Relaxed surfaces of Cu2GeTe2S (Imm2)

Miller indices refer to the conventional cell with roughly a = 4.2 Å, b = 12.4 Å, c = 5.6 Å. A slab's termination, or an adsorbate's site, needn't be the most stable one. Unless it was free, the lattice is the bulk crystal's, which may come from another functional.

A (010) slab (4 Cu, 2 Ge, 2 S and 4 Te atoms), relaxed in r2SCAN:
12
Lattice="4.1597 0 0 0 5.5923 0 0 0 24.5704" pbc="T T F"
Te 0 4.266 7.078
Cu 2.08 3.146 7.984
Ge 0 0.126 9.194
S 2.08 1.366 9.268
Cu 2.08 2.752 11.055
Te 0 4.186 11.335
Te 2.08 1.39 13.236
Cu 0 5.548 13.516
S 0 4.162 15.303
Ge 2.08 2.922 15.376
Cu 0 0.35 16.586
Te 2.08 1.47 17.492

A (010) slab with CO2H added as an adsorbate (1 C, 8 Cu, 4 Ge, 1 H, 2 O, 4 S and 8 Te atoms), relaxed in r2SCAN with the first 16 atoms held:
28
Lattice="4.1597 5.5923 0 -4.1597 5.5923 0 0 0 24.5704" pbc="T T F"
Te 0 4.266 5.828
Te 0 9.858 5.828
Cu -2.08 3.146 6.734
Cu 2.08 3.146 6.734
Ge 0 0.126 7.944
Ge 0 5.718 7.944
S -2.08 6.958 8.018
S 2.08 6.958 8.018
Cu -2.08 8.344 9.805
Cu 2.08 8.344 9.805
Te 0 4.186 10.085
Te 0 9.779 10.085
Te -2.08 6.982 11.986
Te 2.08 6.982 11.986
Cu 0 5.548 12.266
Cu 0 11.14 12.266
Ge 2.069 3.107 13.973
Ge -2.079 2.952 14.108
S -0.104 4.197 14.082
S 0.106 9.794 14.088
Cu -0.13 0.311 15.438
Cu 0.124 5.89 15.449
Te -2.076 6.912 16.04
Te 2.076 7.174 16.313
C 2.187 3.124 17.384
H -0.077 8.422 17.426
O 1.214 3.748 17.659
O -0.747 9.031 17.791

A (010) slab with CO2H added as an adsorbate (1 C, 8 Cu, 4 Ge, 1 H, 2 O, 4 S and 8 Te atoms), relaxed in r2SCAN with the first 16 atoms held:
28
Lattice="4.1597 5.5923 0 -4.1597 5.5923 0 0 0 24.5704" pbc="T T F"
Te 0 4.266 5.828
Te 0 9.858 5.828
Cu -2.08 3.146 6.734
Cu 2.08 3.146 6.734
Ge 0 0.126 7.944
Ge 0 5.718 7.944
S -2.08 6.958 8.018
S 2.08 6.958 8.018
Cu -2.08 8.344 9.805
Cu 2.08 8.344 9.805
Te 0 4.186 10.085
Te 0 9.779 10.085
Te -2.08 6.982 11.986
Te 2.08 6.982 11.986
Cu 0 5.548 12.266
Cu 0 11.14 12.266
Ge 2.08 3.105 13.974
Ge -2.08 2.938 14.111
S -0.094 4.182 14.07
S 0.094 9.774 14.07
Cu -0.165 0.314 15.389
Cu 0.165 5.906 15.389
Te -2.08 6.89 15.987
Te 2.08 7.187 16.333
H 2.08 4.137 16.746
O 2.08 3.882 17.685
C -2.08 8.156 17.846
O -2.08 7.605 18.893

A (010) slab with CO2H added as an adsorbate (1 C, 8 Cu, 4 Ge, 1 H, 2 O, 4 S and 8 Te atoms), relaxed in r2SCAN with the first 16 atoms held:
28
Lattice="4.1597 5.5923 0 -4.1597 5.5923 0 0 0 24.5704" pbc="T T F"
Te 0 4.266 5.828
Te 0 9.858 5.828
Cu -2.08 3.146 6.734
Cu 2.08 3.146 6.734
Ge 0 0.126 7.944
Ge 0 5.718 7.944
S -2.08 6.958 8.018
S 2.08 6.958 8.018
Cu -2.08 8.344 9.805
Cu 2.08 8.344 9.805
Te 0 4.186 10.085
Te 0 9.779 10.085
Te -2.08 6.982 11.986
Te 2.08 6.982 11.986
Cu 0 5.548 12.266
Cu 0 11.14 12.266
Ge 2.076 2.856 14.146
Ge -2.088 3.057 14.055
S 0.142 4.253 14.116
S -0.142 9.847 14.112
Cu 0.288 5.674 15.922
Cu 3.866 5.684 15.928
Te -2.085 6.782 16.13
Te 2.074 7.457 16.285
O 3.221 4.579 17.448
O 0.949 4.591 17.455
C 2.085 4.28 17.895
H 2.086 3.658 18.805

A (010) slab with CO2H added as an adsorbate (1 C, 8 Cu, 4 Ge, 1 H, 2 O, 4 S and 8 Te atoms), relaxed in r2SCAN with the first 16 atoms held:
28
Lattice="4.1597 5.5923 0 -4.1597 5.5923 0 0 0 24.5704" pbc="T T F"
Te 0 4.266 5.828
Te 0 9.858 5.828
Cu -2.08 3.146 6.734
Cu 2.08 3.146 6.734
Ge 0 0.126 7.944
Ge 0 5.718 7.944
S -2.08 6.958 8.018
S 2.08 6.958 8.018
Cu -2.08 8.344 9.805
Cu 2.08 8.344 9.805
Te 0 4.186 10.085
Te 0 9.779 10.085
Te -2.08 6.982 11.986
Te 2.08 6.982 11.986
Cu 0 5.548 12.266
Cu 0 11.14 12.266
Ge 2.06 2.917 14.115
S 0.057 4.225 14.068
S -0.042 9.768 14.072
Ge -2.06 2.811 14.219
Cu -0.056 0.335 15.423
Cu 0.045 5.608 15.879
Te -2.071 7.031 16.203
Te 2.084 7.014 16.463
O 0.148 4.5 17.517
C 1.11 4.593 18.32
O 2.088 5.376 18.271
H 1.094 3.894 19.174

A (010) slab (8 Cu, 4 Ge, 4 S and 8 Te atoms), relaxed in r2SCAN with the first 16 atoms held:
24
Lattice="4.1597 5.5923 0 -4.1597 5.5923 0 0 0 24.5704" pbc="T T F"
Te 0 4.266 5.828
Te 0 9.858 5.828
Cu -2.08 3.146 6.734
Cu 2.08 3.146 6.734
Ge 0 0.126 7.944
Ge 0 5.718 7.944
S -2.08 6.958 8.018
S 2.08 6.958 8.018
Cu -2.08 8.344 9.805
Cu 2.08 8.344 9.805
Te 0 4.186 10.085
Te 0 9.779 10.085
Te -2.08 6.982 11.986
Te 2.08 6.982 11.986
Cu 0 5.548 12.266
Cu 0 11.14 12.266
Ge -2.081 2.922 14.124
Ge 2.079 2.922 14.125
S -0.001 4.163 14.054
S -0.001 9.755 14.054
Cu -0.003 0.349 15.336
Cu -0.001 5.942 15.338
Te -2.082 7.064 16.239
Te 2.079 7.065 16.24

A (010) slab (8 Cu, 4 Ge, 4 S and 8 Te atoms), relaxed in HSE06+D4 with the first 16 atoms held:
24
Lattice="4.1597 5.5923 0 -4.1597 5.5923 0 0 0 24.5704" pbc="T T F"
Te 0 4.266 5.828
Te 0 9.858 5.828
Cu -2.08 3.146 6.734
Cu 2.08 3.146 6.734
Ge 0 0.126 7.944
Ge 0 5.718 7.944
S -2.08 6.958 8.018
S 2.08 6.958 8.018
Cu -2.08 8.344 9.805
Cu 2.08 8.344 9.805
Te 0 4.186 10.085
Te 0 9.779 10.085
Te -2.08 6.982 11.986
Te 2.08 6.982 11.986
Cu 0 5.548 12.266
Cu 0 11.14 12.266
S 0 4.102 14.025
S 0 9.694 14.025
Ge -2.08 2.868 14.09
Ge 2.08 2.868 14.09
Cu 0 0.324 15.29
Cu 0 5.916 15.29
Te -2.08 7.073 16.201
Te 2.08 7.073 16.201

A (010) slab with CO2H added as an adsorbate (1 C, 8 Cu, 4 Ge, 1 H, 2 O, 4 S and 8 Te atoms), relaxed in HSE06+D4 with the first 16 atoms held:
28
Lattice="4.1597 5.5923 0 -4.1597 5.5923 0 0 0 24.5704" pbc="T T F"
Te 0 4.266 5.828
Te 0 9.858 5.828
Cu -2.08 3.146 6.734
Cu 2.08 3.146 6.734
Ge 0 0.126 7.944
Ge 0 5.718 7.944
S -2.08 6.958 8.018
S 2.08 6.958 8.018
Cu -2.08 8.344 9.805
Cu 2.08 8.344 9.805
Te 0 4.186 10.085
Te 0 9.779 10.085
Te -2.08 6.982 11.986
Te 2.08 6.982 11.986
Cu 0 5.548 12.266
Cu 0 11.14 12.266
Ge 2.075 3.113 13.908
S -0.119 4.145 14.049
Ge -2.075 2.907 14.077
S 0.136 9.751 14.065
Cu -0.135 0.289 15.417
Cu 0.149 5.87 15.402
Te -2.063 6.934 15.936
Te 2.084 7.187 16.282
C 2.194 3.07 17.313
H -0.068 8.394 17.342
O 1.219 3.673 17.608
O -0.749 8.984 17.715

A (010) slab with CO2H added as an adsorbate (1 C, 8 Cu, 4 Ge, 1 H, 2 O, 4 S and 8 Te atoms), relaxed in HSE06+D4 with the first 16 atoms held:
28
Lattice="4.1597 5.5923 0 -4.1597 5.5923 0 0 0 24.5704" pbc="T T F"
Te 0 4.266 5.828
Te 0 9.858 5.828
Cu -2.08 3.146 6.734
Cu 2.08 3.146 6.734
Ge 0 0.126 7.944
Ge 0 5.718 7.944
S -2.08 6.958 8.018
S 2.08 6.958 8.018
Cu -2.08 8.344 9.805
Cu 2.08 8.344 9.805
Te 0 4.186 10.085
Te 0 9.779 10.085
Te -2.08 6.982 11.986
Te 2.08 6.982 11.986
Cu 0 5.548 12.266
Cu 0 11.14 12.266
S 0.143 4.175 14.034
S -0.104 9.708 14.038
Ge 2.038 2.892 14.07
Ge 1.985 8.321 14.205
Cu -0.054 0.299 15.386
Cu 0.083 5.63 15.796
Te -2.051 7.026 16.143
Te 2.113 7.02 16.491
O 0.254 4.477 17.455
C 1.215 4.598 18.23
O 2.152 5.438 18.177
H 1.272 3.893 19.076

A (010) slab with CO2H added as an adsorbate (1 C, 8 Cu, 4 Ge, 1 H, 2 O, 4 S and 8 Te atoms), relaxed in HSE06+D4 with the first 16 atoms held:
28
Lattice="4.1597 5.5923 0 -4.1597 5.5923 0 0 0 24.5704" pbc="T T F"
Te 0 4.266 5.828
Te 0 9.858 5.828
Cu -2.08 3.146 6.734
Cu 2.08 3.146 6.734
Ge 0 0.126 7.944
Ge 0 5.718 7.944
S -2.08 6.958 8.018
S 2.08 6.958 8.018
Cu -2.08 8.344 9.805
Cu 2.08 8.344 9.805
Te 0 4.186 10.085
Te 0 9.779 10.085
Te -2.08 6.982 11.986
Te 2.08 6.982 11.986
Cu 0 5.548 12.266
Cu 0 11.14 12.266
Ge -2.078 2.973 14.041
Ge 2.082 2.825 14.102
S 0.131 4.182 14.075
S -0.132 9.773 14.075
Cu 0.291 5.661 15.867
Cu 3.866 5.659 15.865
Te -2.081 6.794 16.071
Te 2.079 7.435 16.264
O 0.948 4.579 17.435
O 3.206 4.579 17.432
C 2.078 4.271 17.872
H 2.078 3.642 18.778

A (172) slab (16 Cu, 8 Ge, 8 S and 16 Te atoms), relaxed in r2SCAN+rVV10 with the first 19 atoms held:
48
Lattice="9.978 0 0 -2.9076 10.1179 0 0 0 25.0498" pbc="T T F"
Te -0.561 8.578 10.454
S -0.72 4.537 10.897
Ge 6.841 4.445 10.967
Te 9.058 0.546 11.302
Cu 6.536 0.729 11.475
Cu 3.449 6.622 11.622
Te 5.971 6.738 11.845
S 5.813 2.697 12.288
Ge 3.395 2.605 12.357
Te 2.705 8.824 12.692
Cu 0.183 9.007 12.865
Cu 0.003 4.782 13.013
Te 2.525 4.899 13.236
Ge -0.05 0.766 13.748
S 2.367 0.858 13.678
Te -0.741 6.985 14.083
Cu 6.715 7.167 14.256
Cu 6.536 2.943 14.404
Te 9.058 3.059 14.626
Te -0.516 5.67 7.18
Te -0.382 2.818 7.37
Ge 3.824 8 7.694
Cu 7.179 6.335 7.923
S 6.049 8.179 8.132
Cu 7.45 2.183 8.387
Te 5.933 4.221 8.547
Te 6.049 0.206 8.937
Cu 3.62 4.539 9.396
Cu 3.658 0.299 9.469
S 2.658 6.478 9.531
Ge 0.329 6.275 9.607
Te 2.439 2.409 9.932
Cu -0.17 2.577 9.916
Cu 6.879 8.467 10.189
S 5.801 9.191 14.891
Ge 3.356 9.101 15.174
Te 5.778 5.095 15.499
Cu 3.189 5.223 15.703
Cu 3.091 1.189 15.796
Te 5.626 1.265 16.142
Ge 0.302 7.384 16.446
Cu 7.336 8.711 16.362
Cu 0.454 4.018 16.505
S 2.629 7.292 16.47
Te 2.69 3.281 17.221
Ge 7.15 6.497 17.254
Te -0.611 9.556 17.498
S -0.621 5.637 17.589

A (152) slab (14 Cu, 7 Ge, 7 S and 14 Te atoms), relaxed in r2SCAN+rVV10 with the first 15 atoms held:
42
Lattice="9.1435 0 0 -3.9557 9.1604 0 0 0 25.503" pbc="T T F"
S 1.644 5.247 11.098
Ge 0.613 7.435 11.182
Cu 5.295 2.283 11.468
Te 6.434 0.027 11.668
Te 7.156 3.897 12.158
Cu 6.348 6.295 12.299
S -1.176 7.782 12.774
Ge 1.749 0.81 12.858
Cu 2.475 4.818 13.144
Te 3.614 2.563 13.345
Te 4.336 6.432 13.835
Cu 3.528 8.831 13.975
S -0.04 1.157 14.451
Ge -1.071 3.345 14.534
Cu -0.345 7.353 14.82
Te 2.195 5.205 7.188
S 7.241 0.103 7.511
Cu 1.944 7.573 7.841
Te -0.501 3.955 7.99
Ge 6.893 1.907 8.768
Te -0.341 8.011 8.826
Cu -1.712 5.864 8.971
S 4.434 2.857 9.428
Ge 3.37 4.899 9.489
Cu 3.096 1.163 9.592
Cu 4.12 8.96 9.645
Te 5.27 6.654 9.916
Te 0.788 1.407 10.505
Cu -0.027 3.871 10.522
Te 0.796 5.084 15.067
Te 1.584 8.868 15.576
Cu 4.43 2.118 15.736
S 6.207 3.642 15.951
Ge 5.39 5.943 16.144
Cu 0.829 0.685 16.495
Cu 2.469 4.248 16.785
Te -1.908 7.59 16.812
Cu 6.482 1.811 17.156
Te 2.768 1.943 17.629
S 3.731 5.867 17.672
Ge 2.537 7.946 17.959
Te 8.256 0.686 18.452

A (112) slab (10 Cu, 5 Ge, 5 S and 10 Te atoms), relaxed in r2SCAN+rVV10 with the first 10 atoms held:
30
Lattice="7.016 0 0 -2.3708 8.8308 0 0 0 24.9881" pbc="T T F"
S 2.477 7.499 10.947
Ge 5.954 0.818 11.06
Te -1.03 5.677 11.662
Cu 0.366 7.793 11.667
Cu 3.559 6.113 12.349
Te 2.594 3.771 12.436
S 6.073 1.917 13.213
Ge 0.163 4.067 13.326
Te 2.566 0.095 13.928
Cu 3.962 2.211 13.933
Te 1.385 8.015 6.911
Te 4.852 6.167 7.66
Cu -0.735 8.087 8.261
Cu 3.328 1.084 8.434
Ge 2.528 6.531 8.727
S 1.466 4.576 8.791
Cu -0.682 4.893 9.263
Te 5.013 2.629 9.4
Cu 2.555 3.019 9.99
Te 1.449 0.69 10.28
Te 3.787 7.137 14.675
Cu 0.163 0.66 14.869
Cu 0.376 4.08 15.658
Ge 1.425 7.544 15.824
Cu 5.369 5.58 15.882
Te 4.025 3.488 16.171
Ge 5.524 1.488 16.664
S 0.308 5.934 16.854
Te 0.948 1.964 16.958
S 1.996 8.723 17.654

A (231) slab (12 Cu, 6 Ge, 6 S and 12 Te atoms), relaxed in r2SCAN+rVV10 with the first 15 atoms held:
36
Lattice="7.016 0 0 3.1651 11.4183 0 0 0 24.6181" pbc="T T F"
Cu 3.049 9.5 10.478
Ge 5.699 1.645 10.635
Cu 4.677 5.598 10.649
Te 1.114 2.491 11.039
S 6.788 6.277 11.029
Te 5.476 10.128 10.996
Cu 7.87 4.713 12.231
Cu 2.482 0.812 12.401
Ge 6.669 8.276 12.387
Te 3.281 5.341 12.748
S 4.593 1.49 12.782
Te 9.1 9.123 12.791
Cu 8.84 11.345 13.983
Ge 4.474 3.49 14.14
Cu 3.452 7.443 14.154
Te 2.394 0.559 7.394
Ge 6.918 1.064 7.524
S 8.156 4.714 7.637
Te 6.573 8.193 7.579
Cu 6.497 3.38 8.013
Cu 1.938 2.779 8.602
Ge 8.003 6.575 8.91
Cu 6.902 10.312 8.865
Te 3.436 7.361 9.224
Te 4.367 3.45 9.273
S 8.98 11.147 9.388
S 5.63 7.901 14.41
Te 1.143 0.088 14.475
Te 6.969 4.199 14.604
Cu 3.533 0.701 15.121
Cu 1.588 2.446 15.253
Cu 7.206 6.588 15.251
S 3.623 2.786 16.051
Ge 5.503 9.625 16.102
Te 9.118 7.658 16.357
Te 8.178 10.435 16.38

A (100) slab (10 Cu, 5 Ge, 5 S and 10 Te atoms), relaxed in r2SCAN+rVV10:
30
Lattice="5.5499 0 0 0 12.2026 0 0 0 22.5521" pbc="T T F"
Te 4.25 1.936 6.969
Te 4.25 10.266 6.969
Ge 0.522 0 7.135
S 4.189 6.101 7.463
Cu 5.132 4.141 7.672
Cu 5.132 8.062 7.672
Cu 2.932 1.787 9.122
Cu 2.932 10.416 9.122
Te 1.504 3.92 9.249
Te 1.504 8.283 9.249
S 1.559 0 9.338
Ge 2.937 6.101 9.29
Ge 0.274 0 11.276
Te 4.26 2.065 11.276
Cu 0.033 4.239 11.276
S 4.325 6.101 11.276
Cu 0.033 7.963 11.276
Te 4.26 10.138 11.276
S 1.559 0 13.214
Te 1.504 3.92 13.304
Ge 2.937 6.101 13.262
Te 1.504 8.283 13.304
Cu 2.932 1.787 13.43
Cu 2.932 10.416 13.43
Cu 5.132 4.141 14.881
Cu 5.132 8.062 14.881
S 4.189 6.101 15.089
Ge 0.522 0 15.417
Te 4.25 1.936 15.583
Te 4.25 10.266 15.583

A (211) slab (12 Cu, 6 Ge, 6 S and 12 Te atoms), relaxed in r2SCAN+rVV10 with the first 14 atoms held:
36
Lattice="7.016 0 0 1.4008 10.4338 0 0 0 25.3355" pbc="T T F"
Ge 5.883 0.79 10.534
S 3.569 4.945 10.966
Cu 2.487 2.98 11.126
Te 7.048 6.857 11.584
Cu 5.68 4.698 11.703
Te 3.656 8.808 12.239
Ge 2.463 6.502 12.452
S 5.764 0.222 12.884
Cu 6.083 8.691 13.044
Te 2.227 2.135 13.502
Cu 2.26 10.409 13.621
Te 5.851 4.085 14.157
Ge 4.658 1.779 14.37
S 2.344 5.933 14.801
S 4.633 4.475 7.093
Te 1.183 6.019 7.638
Cu 6.512 4.255 8.222
Cu 4.256 2.761 8.254
Te 4.796 7.986 8.372
Ge 3.546 5.76 8.611
Cu 7.19 7.735 9.192
S 8.241 9.72 9.25
Te 3.422 1.082 9.745
Cu 3.328 9.387 9.796
Te 7.095 3.089 10.323
Cu 1.278 3.873 15.164
Te 5.854 7.687 15.425
Cu 4.385 5.464 15.761
Te 2.313 9.772 16.12
Cu 4.811 9.788 16.282
Ge 1.283 7.289 16.49
S 4.544 1.214 16.617
Cu 6.745 1.4 16.909
Ge 3.237 3.248 17.056
Te 0.606 3.601 17.673
Te 4.884 4.851 18.202

A (310) slab (32 Cu, 16 Ge, 16 S and 32 Te atoms), relaxed in r2SCAN+rVV10:
96
Lattice="5.5499 0 0 0 36.8419 0 0 0 25.2459" pbc="T T F"
Te 1.373 16.36 7.509
S 4.391 30.696 7.467
Te 4.387 34.978 7.582
Ge 3.193 18.275 7.81
Te 1.41 20.261 7.84
Cu 5.162 32.647 7.943
Ge 0.66 0.036 8.009
Te 4.327 1.928 8.033
Cu 2.324 22.391 8.725
Te 1.432 28.509 8.662
Te 4.31 10.286 8.794
S 1.403 24.384 8.75
Cu 5.151 4.099 8.908
S 4.2 6.064 8.898
Te 4.183 14.175 9.11
Cu 1.624 14.42 9.145
Ge 3.001 30.508 9.114
Cu 2.398 26.279 9.197
Cu 5.129 8.004 9.319
Ge 0.504 12.202 9.327
Te 1.59 32.716 9.48
Cu 5.544 16.305 9.686
Cu 3.006 34.85 9.682
S 4.278 18.131 9.98
Cu 0.112 19.93 9.986
Cu 2.985 1.566 10.141
S 1.646 36.582 10.221
Te 4.247 22.044 10.289
Te 1.522 3.666 10.442
Ge 0.167 24.183 10.579
Ge 2.94 5.844 10.709
Te 4.296 26.354 10.799
Cu 0.148 28.505 10.829
Te 1.518 8.015 10.897
Cu 2.946 10.161 10.937
S 4.361 30.301 11.162
Cu 2.863 13.761 11.295
Cu 0.088 32.131 11.413
S 1.55 11.88 11.481
Te 1.433 15.851 11.774
Te 4.327 34.292 11.79
Ge 2.984 17.942 11.88
Ge 0.308 36.374 12.124
Te 1.44 19.987 12.155
Te 4.284 1.582 12.331
Cu 2.809 22.126 12.367
Cu 0.029 3.783 12.481
S 1.548 23.979 12.564
S 4.323 5.634 12.682
Cu 2.804 25.83 12.764
Cu 0.034 7.486 12.879
Te 1.509 28.031 12.915
Te 4.215 9.626 13.091
Ge 3.083 30.081 13.122
Ge 0.209 11.671 13.366
Te 4.208 13.762 13.471
Te 1.552 32.163 13.456
S 4.325 17.733 13.765
Cu 2.863 34.324 13.833
Cu 0.088 15.852 13.951
S 1.586 36.154 14.084
Cu 0.171 19.452 14.308
Te 4.293 21.598 14.349
Cu 2.923 1.107 14.417
Te 1.521 3.259 14.447
Ge 0.165 23.769 14.537
Ge 2.942 5.43 14.667
Te 4.297 25.947 14.804
Te 1.472 7.569 14.957
S 4.421 29.873 15.025
Cu 0.21 28.047 15.105
Cu 2.887 9.683 15.26
S 1.503 11.482 15.266
Cu 2.769 13.308 15.56
Cu 0.231 31.605 15.564
Te 4.365 33.738 15.766
Ge 3.279 17.411 15.919
Cu 2.354 21.608 15.927
Cu 5.173 3.334 16.049
Cu 4.399 15.193 16.101
Te 1.408 15.438 16.136
Ge 0.226 35.947 16.132
S 1.425 23.549 16.348
Cu 2.376 25.514 16.338
S 4.178 5.229 16.496
Cu 5.099 7.222 16.521
Te 1.535 19.327 16.452
Te 4.207 1.104 16.584
Te 1.552 27.685 17.213
Ge 3.434 29.577 17.237
Cu 2.387 33.808 17.303
Te 4.185 9.352 17.406
Ge 0.418 11.338 17.436
Te 4.148 13.253 17.737
Te 1.612 31.477 17.664
S 1.616 35.759 17.779

A (172) slab (32 Cu, 16 Ge, 16 S and 32 Te atoms), relaxed in r2SCAN+rVV10 with the first 36 atoms held:
96
Lattice="10.5274 0 0 -5.0157 19.1798 0 0 0 25.385" pbc="T T F"
Te 0.628 7.76 10.79
Te 3.384 17.35 10.79
S 7.315 9.028 11.232
S -0.456 18.618 11.232
Ge 5.139 1.787 11.302
Ge -2.633 11.377 11.302
Te 0.779 0.733 11.637
Te 3.535 10.323 11.637
Cu 1.651 3.107 11.81
Cu 4.407 12.697 11.81
Cu 8.168 4.446 11.957
Cu 0.396 14.036 11.957
Te 7.583 1.99 12.18
Te -0.189 11.58 12.18
S 3.743 3.258 12.623
S 6.499 12.848 12.623
Ge 4.322 5.607 12.692
Ge -3.449 15.197 12.692
Te -0.037 4.553 13.028
Te 2.718 14.143 13.028
Cu 0.835 6.927 13.2
Cu 3.591 16.517 13.2
Cu 7.351 8.266 13.348
Cu -0.42 17.856 13.348
Te 6.767 5.81 13.571
Te -1.005 15.399 13.571
S 2.926 7.078 14.014
S 5.682 16.668 14.014
Ge 3.506 9.427 14.083
Ge -4.266 19.016 14.083
Te -0.854 8.373 14.418
Te 1.902 17.963 14.418
Cu 7.79 1.157 14.591
Cu 0.018 10.746 14.591
Cu 3.779 2.496 14.739
Cu 6.535 12.086 14.739
Te 0.804 17.858 7.404
Te -2.166 8.541 7.499
Te 5.579 9.186 7.685
Te -3.148 18.948 7.78
Ge 9.422 4.024 8.047
Ge 1.626 13.363 8.061
Ge 4.684 18.743 8.109
Cu 6.779 0.823 8.165
Cu -0.911 10.547 8.281
S 8.777 1.714 8.478
S 1.161 11.17 8.503
Cu 5.545 11.42 8.709
Te 5.062 2.601 8.845
Cu 2.633 1.823 8.884
Te -2.607 12.324 8.888
Te 1.25 3.849 9.302
Te 4.067 13.341 9.269
Cu 6.069 4.747 9.631
Cu 4.819 15.632 9.746
Cu 2.089 6.086 9.773
Cu -1.628 14.443 9.75
Ge 0.946 17.126 9.802
S 8.192 5.226 9.856
Ge -1.841 7.568 9.93
S 0.51 14.82 9.879
Cu 5.287 9.063 10.234
Te 4.454 6.568 10.258
Te -3.339 16.181 10.265
Cu -2.483 18.632 10.252
Cu 8.979 0.633 10.466
Cu 1.223 10.23 10.523
Te 3.167 0.051 14.976
Te 5.929 9.621 14.993
S 2.167 11.066 15.217
S 9.981 1.502 15.262
Ge 0.024 3.86 15.511
Ge 2.821 13.432 15.514
Te -1.686 12.158 15.796
Te 6.032 2.566 15.854
Cu 6.842 5.004 16.023
Cu -0.9 14.561 15.988
Cu 5.81 15.877 16.132
Cu 2.965 6.333 16.163
Te 2.43 3.829 16.472
Te 5.194 13.417 16.475
Cu 1.684 9.506 16.588
Cu 9.071 0.143 16.705
Cu 6.368 7.82 16.737
S 9.006 5.007 16.761
Ge -0.932 7.29 16.833
S 1.258 14.619 16.785
Ge 1.994 16.817 16.771
Cu -1.287 17.555 16.768
Te -2.595 15.605 17.526
Ge 6.986 0.876 17.637
Te 5.055 5.905 17.56
Te 4.332 17.125 17.819
Te 1.421 7.489 17.902
S 0.542 18.154 17.907
S 8.084 8.244 18.038

A (231) slab (12 Cu, 6 Ge, 6 S and 12 Te atoms), relaxed in r2SCAN+rVV10 with the first 12 atoms held:
36
Lattice="7.016 0 0 3.1651 11.4183 0 0 0 23.5832" pbc="T T F"
Cu 2.079 2.868 10.635
Ge 7.894 6.431 10.792
Cu 6.872 10.385 10.806
Te 4.506 3.496 11.153
Te 3.309 7.278 11.196
S 8.983 11.063 11.186
Cu 3.049 9.5 12.387
Ge 5.699 1.645 12.544
Cu 4.677 5.598 12.558
Te 1.114 2.491 12.948
S 6.788 6.277 12.939
Te 5.476 10.128 12.905
Te 5.775 1.664 7.469
Ge 1.935 4.025 7.54
Te 4.183 5.351 7.571
S 3.381 9.54 7.717
Cu 8.581 8.69 8.364
Cu 3.72 2.721 8.653
Cu 3.972 7.63 8.767
Cu 5.861 3.783 8.934
Ge 10.096 11.385 9.02
Te 2.41 0.637 9.335
Te 6.508 8.174 9.45
S 7.833 4.47 9.649
Cu 7.811 4.697 14.175
Ge 6.737 8.288 14.293
Cu 2.213 0.765 14.448
S 4.5 1.295 14.513
Te 3.297 5.076 14.656
Te 9.198 9.071 14.753
Cu 6.144 0.069 15.378
Cu 3.886 7.383 15.445
Ge 4.37 3.084 16.122
S 5.911 7.6 16.167
Te 6.949 3.858 16.42
Te 0.945 1.198 16.637
